Relaxed structures from a DFT study of In on C's site in SiC (P63mc); 4H polytype, hexagonal (h) C site

They can include metastable forms, forms that only their symmetry keeps from distorting, and reference structures, such as a clean host or a free molecule. Many lattices were held, and may come from another functional.

A supercell with the defect (35 C, 1 In and 36 Si atoms, charge -1), relaxed in r2SCAN:
72
Lattice="9.228 0 0 4.614 7.9917 0 0 0 10.0714" pbc="T T T"
Si 4.616 2.668 0.014
Si 3.084 5.321 0.014
Si 6.147 5.321 0.014
Si 9.23 5.322 0.002
Si 7.689 7.989 0.002
Si 10.77 7.99 0.002
C 1.595 2.693 1.78
C 7.636 2.693 1.78
C 4.616 7.924 1.78
C 4.616 2.66 1.887
C 3.077 5.324 1.887
C 6.153 5.325 1.887
C 9.23 5.321 1.893
C 7.688 7.99 1.893
C 10.771 7.99 1.893
Si 9.229 1.773 2.131
Si 3.074 1.783 2.513
Si 6.157 1.784 2.514
Si 4.615 4.436 2.517
Si 7.684 4.428 2.513
Si 10.775 4.427 2.514
Si 6.142 7.098 2.514
Si 9.23 7.1 2.526
Si 12.317 7.098 2.513
C 3.148 1.771 4.401
C 6.082 1.773 4.404
In 9.229 1.773 4.391
C 4.616 4.436 4.409
C 7.657 4.498 4.401
C 10.804 4.498 4.404
C 6.189 7.038 4.404
C 12.269 7.04 4.401
C 9.23 7.1 4.412
Si 3.071 0 5.022
Si 6.159 0.001 5.022
Si 4.614 2.658 5.028
Si 3.076 5.327 5.028
Si 6.157 5.324 5.028
Si 9.23 5.317 5.022
Si 1.82 2.822 5.177
Si 7.411 2.823 5.178
Si 4.615 7.665 5.177
C 4.614 2.662 6.923
C 3.079 5.325 6.922
C 6.153 5.323 6.922
C 9.23 5.325 6.913
C 7.691 7.988 6.913
C 10.767 7.989 6.913
C 1.59 2.69 7.03
C 7.641 2.69 7.03
C 4.615 7.93 7.03
Si 4.615 0.889 7.549
Si 7.688 6.21 7.549
Si 10.771 6.211 7.549
Si 1.545 0.882 7.553
Si 7.686 0.881 7.553
Si 3.109 3.567 7.591
Si 6.122 3.567 7.591
Si 9.229 3.555 7.553
Si 4.616 6.176 7.591
C 1.547 0.881 9.436
C 4.615 0.887 9.449
C 7.685 0.881 9.436
C 3.114 3.57 9.447
C 6.117 3.569 9.447
C 9.229 3.557 9.436
C 4.616 6.17 9.447
C 7.689 6.211 9.449
C 10.77 6.211 9.449
Si 1.573 2.68 10.011
Si 7.658 2.68 10.011
Si 4.616 7.95 10.011

A supercell with the defect (127 C, 1 In and 128 Si atoms, charge -1), relaxed in r2SCAN:
256
Lattice="12.304 0 0 6.152 10.6556 0 0 0 20.1428" pbc="T T T"
Si 6.151 0.001 0.002
Si 10.763 7.99 0.002
Si 13.843 7.99 0.002
C 1.595 2.697 1.775
C 10.708 2.699 1.775
C 6.153 10.588 1.775
C 3.07 0.004 1.888
C 6.152 0.001 1.888
C 9.234 0.004 1.889
C 4.619 2.669 1.872
C 7.684 2.669 1.872
C 3.083 5.329 1.872
C 6.152 5.328 1.875
C 9.221 5.329 1.872
C 12.304 5.321 1.888
C 4.616 7.984 1.872
C 7.688 7.985 1.872
C 10.764 7.99 1.888
C 13.843 7.991 1.888
Si 12.304 1.776 2.137
Si 3.079 1.79 2.509
Si 6.153 1.783 2.515
Si 9.226 1.791 2.509
Si 4.618 4.442 2.513
Si 7.688 4.442 2.512
Si 10.755 4.436 2.51
Si 13.855 4.436 2.509
Si 6.153 7.102 2.512
Si 9.223 7.101 2.517
Si 12.305 7.1 2.521
Si 15.387 7.101 2.516
Si 7.681 9.76 2.51
Si 10.763 9.77 2.521
Si 13.846 9.77 2.521
Si 16.93 9.759 2.509
C 3.185 1.782 4.407
C 6.154 1.778 4.409
C 9.123 1.785 4.406
In 12.303 1.775 4.406
C 4.626 4.447 4.411
C 7.684 4.447 4.411
C 10.714 4.529 4.406
C 13.9 4.531 4.407
C 6.155 7.096 4.411
C 9.229 7.105 4.411
C 12.306 7.107 4.414
C 15.383 7.105 4.41
C 7.74 9.678 4.406
C 16.872 9.674 4.406
C 10.769 9.768 4.414
C 13.842 9.768 4.414
Si 3.072 0.004 5.029
Si 6.153 0.003 5.031
Si 9.235 0.004 5.028
Si 4.657 2.668 5.038
Si 7.649 2.669 5.038
Si 6.154 5.329 5.038
Si 12.305 5.323 5.029
Si 3.101 5.363 5.038
Si 9.207 5.362 5.038
Si 4.598 7.955 5.038
Si 7.708 7.957 5.038
Si 10.764 7.99 5.031
Si 13.845 7.991 5.031
Si 1.833 2.834 5.173
Si 10.471 2.836 5.174
Si 6.153 10.314 5.175
C 3.074 0.002 6.924
C 6.153 0.002 6.924
C 9.232 0.002 6.923
C 4.624 2.67 6.938
C 7.681 2.67 6.938
C 3.086 5.333 6.938
C 6.153 5.328 6.935
C 9.219 5.333 6.938
C 12.305 5.325 6.924
C 4.615 7.981 6.938
C 7.69 7.981 6.937
C 10.765 7.991 6.924
C 13.844 7.991 6.924
C 1.592 2.696 7.037
C 10.712 2.697 7.037
C 6.154 10.592 7.037
Si 12.304 8.879 7.548
Si 1.539 0.886 7.568
Si 4.613 0.891 7.554
Si 7.69 0.891 7.554
Si 10.765 0.887 7.568
Si 3.106 3.569 7.614
Si 6.152 3.552 7.569
Si 9.197 3.57 7.614
Si 12.304 3.554 7.569
Si 4.614 6.215 7.569
Si 7.689 6.215 7.568
Si 10.763 6.213 7.554
Si 13.845 6.213 7.554
Si 6.152 8.843 7.614
Si 9.225 8.878 7.554
Si 15.383 8.878 7.554
C 12.302 8.878 9.446
C 1.538 0.885 9.465
C 4.612 0.889 9.453
C 7.689 0.889 9.453
C 10.762 0.885 9.465
C 3.096 3.563 9.496
C 6.15 3.552 9.463
C 9.204 3.563 9.496
C 12.302 3.553 9.465
C 4.614 6.213 9.463
C 7.687 6.214 9.463
C 10.763 6.213 9.453
C 13.842 6.213 9.453
C 6.15 8.852 9.496
C 9.224 8.877 9.453
C 15.38 8.877 9.453
Si 3.076 -0.001 10.075
Si 6.151 -0.001 10.069
Si 9.227 -0.001 10.075
Si 1.543 2.666 10.078
Si 4.62 2.664 10.09
Si 7.682 2.664 10.09
Si 10.76 2.666 10.078
Si 3.08 5.333 10.09
Si 6.151 5.327 10.082
Si 9.223 5.333 10.09
Si 12.303 5.327 10.075
Si 4.61 7.984 10.09
Si 7.692 7.984 10.09
Si 10.765 7.991 10.069
Si 13.841 7.991 10.069
Si 6.151 10.648 10.078
C 3.078 -0.001 11.963
C 1.539 2.665 11.965
C 4.618 2.661 11.973
C 7.686 2.661 11.973
C 10.765 2.665 11.965
C 6.152 5.328 11.967
C 9.229 5.333 11.973
C 12.304 5.33 11.963
C 15.379 5.333 11.973
C 7.695 7.99 11.972
C 10.767 7.992 11.958
C 13.841 7.992 11.958
C 16.913 7.99 11.973
C 6.152 10.654 11.965
C 12.304 10.654 11.958
C 15.378 10.654 11.963
Si 3.077 1.776 12.591
Si 6.153 1.772 12.596
Si 9.228 1.776 12.591
Si 12.305 1.777 12.589
Si 4.615 4.441 12.594
Si 7.691 4.441 12.594
Si 10.768 4.442 12.591
Si 13.842 4.442 12.591
Si 6.153 7.105 12.594
Si 9.233 7.107 12.596
Si 12.305 7.106 12.589
Si 15.377 7.107 12.596
Si 7.692 9.769 12.591
Si 10.768 9.768 12.589
Si 13.841 9.768 12.589
Si 16.918 9.769 12.591
C 3.079 1.776 14.481
C 6.154 1.773 14.483
C 9.23 1.776 14.481
C 12.306 1.778 14.479
C 4.616 4.442 14.483
C 7.693 4.442 14.483
C 10.769 4.443 14.481
C 13.843 4.443 14.481
C 6.154 7.106 14.483
C 9.235 7.108 14.482
C 12.306 7.108 14.481
C 15.378 7.108 14.483
C 7.694 9.77 14.481
C 10.77 9.768 14.481
C 13.842 9.768 14.481
C 16.919 9.77 14.481
Si 0.001 0.001 15.099
Si 3.08 0 15.102
Si 6.153 -0.001 15.108
Si 9.227 0 15.102
Si 1.539 2.665 15.099
Si 4.617 2.662 15.1
Si 7.689 2.662 15.1
Si 10.767 2.665 15.099
Si 6.153 5.329 15.104
Si 9.231 5.332 15.1
Si 12.305 5.331 15.102
Si 15.38 5.332 15.1
Si 7.695 7.993 15.1
Si 10.769 7.994 15.108
Si 13.842 7.994 15.108
Si 16.916 7.993 15.1
C 1.541 2.666 16.979
C 4.619 2.661 16.979
C 7.686 2.661 16.979
C 10.764 2.666 16.979
C 6.153 5.328 16.986
C 9.229 5.334 16.979
C 12.304 5.333 16.984
C 15.38 5.334 16.979
C 7.696 7.99 16.979
C 10.768 7.993 16.993
C 13.841 7.993 16.993
C 16.913 7.99 16.979
C 6.152 10.652 16.979
C 9.232 10.654 16.984
C 12.304 10.654 16.993
C 15.377 10.654 16.984
Si 1.541 0.886 17.605
Si 4.614 0.887 17.622
Si 7.69 0.887 17.622
Si 10.762 0.885 17.606
Si 3.086 3.558 17.598
Si 6.152 3.551 17.615
Si 9.217 3.558 17.599
Si 12.304 3.555 17.605
Si 4.613 6.215 17.616
Si 7.69 6.215 17.616
Si 10.766 6.215 17.622
Si 13.841 6.215 17.622
Si 6.152 8.867 17.599
Si 9.228 8.879 17.622
Si 12.303 8.879 17.628
Si 15.379 8.879 17.622
C 1.54 0.884 19.487
C 4.612 0.887 19.514
C 7.688 0.887 19.514
C 10.76 0.884 19.487
C 3.098 3.564 19.469
C 6.15 3.552 19.503
C 9.202 3.564 19.468
C 12.302 3.555 19.487
C 4.613 6.213 19.503
C 7.687 6.214 19.504
C 10.764 6.214 19.514
C 13.841 6.214 19.514
C 6.15 8.85 19.468
C 9.226 8.878 19.514
C 12.302 8.878 19.52
C 15.379 8.878 19.514
Si 3.071 0.002 20.14
Si 9.232 0.002 20.14
Si 1.567 2.68 20.075
Si 4.616 2.669 20.13
Si 7.686 2.669 20.13
Si 10.735 2.681 20.075
Si 3.081 5.326 20.13
Si 6.151 5.327 20.132
Si 9.221 5.326 20.13
Si 12.303 5.322 20.14
Si 4.617 7.986 20.13
Si 7.686 7.986 20.13
Si 6.151 10.62 20.075

A supercell with the defect (35 C, 1 In and 36 Si atoms, charge -1), relaxed in HSE06 with r2SCAN's correction to the forces for the k-mesh:
72
Lattice="9.2062 0 0 4.6031 7.9728 0 0 0 10.0483" pbc="T T T"
Si 3.064 0 0.001
Si 6.137 0 0.001
Si 4.601 2.663 0.013
Si 3.072 5.31 0.013
Si 6.129 5.31 0.013
Si 9.204 5.311 0.001
C 1.592 2.69 1.771
C 7.616 2.69 1.772
C 4.604 7.907 1.772
C 3.066 0.002 1.887
C 6.141 0.002 1.887
C 4.604 2.657 1.883
C 3.069 5.315 1.883
C 6.139 5.316 1.883
C 9.207 5.311 1.887
Si 9.21 1.774 2.115
Si 3.067 1.785 2.507
Si 6.146 1.785 2.507
Si 4.606 4.432 2.51
Si 7.669 4.422 2.507
Si 10.751 4.421 2.507
Si 6.128 7.089 2.507
Si 9.209 7.089 2.519
Si 12.29 7.088 2.507
C 3.145 1.777 4.39
C 6.074 1.779 4.392
In 9.213 1.778 4.376
C 4.61 4.436 4.398
C 7.645 4.496 4.389
C 10.784 4.496 4.392
C 6.179 7.032 4.392
C 12.246 7.033 4.39
C 9.213 7.093 4.401
Si 3.065 0.008 5.009
Si 6.148 0.008 5.009
Si 4.605 2.658 5.014
Si 6.144 5.319 5.014
Si 9.211 5.31 5.009
Si 12.277 5.322 5.014
Si 1.82 2.824 5.167
Si 7.394 2.824 5.167
Si 4.606 7.651 5.167
C 3.07 0 6.896
C 6.138 0.001 6.896
C 4.603 2.659 6.904
C 3.072 5.316 6.904
C 6.139 5.314 6.904
C 9.208 5.316 6.896
C 1.587 2.688 7.015
C 7.622 2.688 7.015
C 4.604 7.914 7.015
Si 1.539 0.881 7.533
Si 4.601 0.887 7.531
Si 7.665 0.881 7.533
Si 9.205 3.548 7.533
Si 7.668 6.197 7.531
Si 10.743 6.198 7.531
Si 3.101 3.561 7.572
Si 6.102 3.561 7.572
Si 4.602 6.161 7.572
C 1.536 0.877 9.412
C 4.598 0.884 9.426
C 7.659 0.877 9.412
C 9.201 3.547 9.412
C 3.101 3.561 9.424
C 6.094 3.561 9.424
C 4.598 6.153 9.424
C 7.664 6.195 9.426
C 10.737 6.195 9.426
Si 1.566 2.676 9.982
Si 7.636 2.675 9.982
Si 4.601 7.932 9.982

A supercell with the defect (35 C, 1 In and 36 Si atoms, charge -1), relaxed in PBEsol with r2SCAN's correction to the forces for the k-mesh:
72
Lattice="9.2371 0 0 4.6185 7.9995 0 0 0 10.0796" pbc="T T T"
Si 4.615 2.671 0.013
Si 3.081 5.327 0.013
Si 6.149 5.327 0.013
Si 9.234 5.329 0.001
Si 7.693 7.998 0.001
Si 10.776 7.999 0.001
C 1.595 2.698 1.784
C 7.642 2.699 1.782
C 4.62 7.933 1.781
C 3.077 0.001 1.892
C 6.162 0.002 1.892
C 4.619 2.665 1.888
C 3.078 5.332 1.889
C 6.159 5.334 1.889
C 9.238 5.329 1.892
Si 9.238 1.779 2.116
Si 3.077 1.788 2.514
Si 6.166 1.79 2.514
Si 4.622 4.446 2.516
Si 7.695 4.438 2.514
Si 10.785 4.436 2.516
Si 6.15 7.112 2.515
Si 9.241 7.113 2.526
Si 12.33 7.112 2.514
C 3.153 1.778 4.4
C 6.097 1.785 4.403
In 9.242 1.785 4.395
C 4.625 4.451 4.409
C 7.675 4.515 4.4
C 10.816 4.513 4.405
C 6.204 7.058 4.403
C 9.246 7.119 4.415
C 12.289 7.063 4.4
Si 3.077 0.007 5.025
Si 6.171 0.01 5.025
Si 4.62 2.67 5.03
Si 3.084 5.341 5.031
Si 6.163 5.336 5.03
Si 9.242 5.331 5.025
Si 1.837 2.84 5.187
Si 7.407 2.846 5.187
Si 4.627 7.664 5.187
C 3.081 -0.001 6.917
C 6.159 0.001 6.917
C 4.618 2.667 6.924
C 3.081 5.335 6.924
C 6.161 5.332 6.924
C 9.239 5.334 6.918
C 1.588 2.693 7.037
C 7.652 2.695 7.037
C 4.621 7.945 7.037
Si 1.545 0.883 7.557
Si 4.617 0.89 7.554
Si 7.692 0.884 7.556
Si 3.111 3.573 7.593
Si 6.123 3.573 7.593
Si 9.236 3.56 7.558
Si 4.618 6.18 7.593
Si 7.694 6.218 7.554
Si 10.779 6.219 7.554
C 1.541 0.879 9.443
C 7.685 0.879 9.442
C 9.231 3.558 9.443
C 4.612 0.886 9.454
C 3.11 3.572 9.453
C 6.113 3.571 9.453
C 4.612 6.172 9.453
C 7.689 6.215 9.455
C 10.773 6.215 9.455
Si 1.569 2.683 10.015
Si 7.661 2.684 10.013
Si 4.616 7.958 10.013
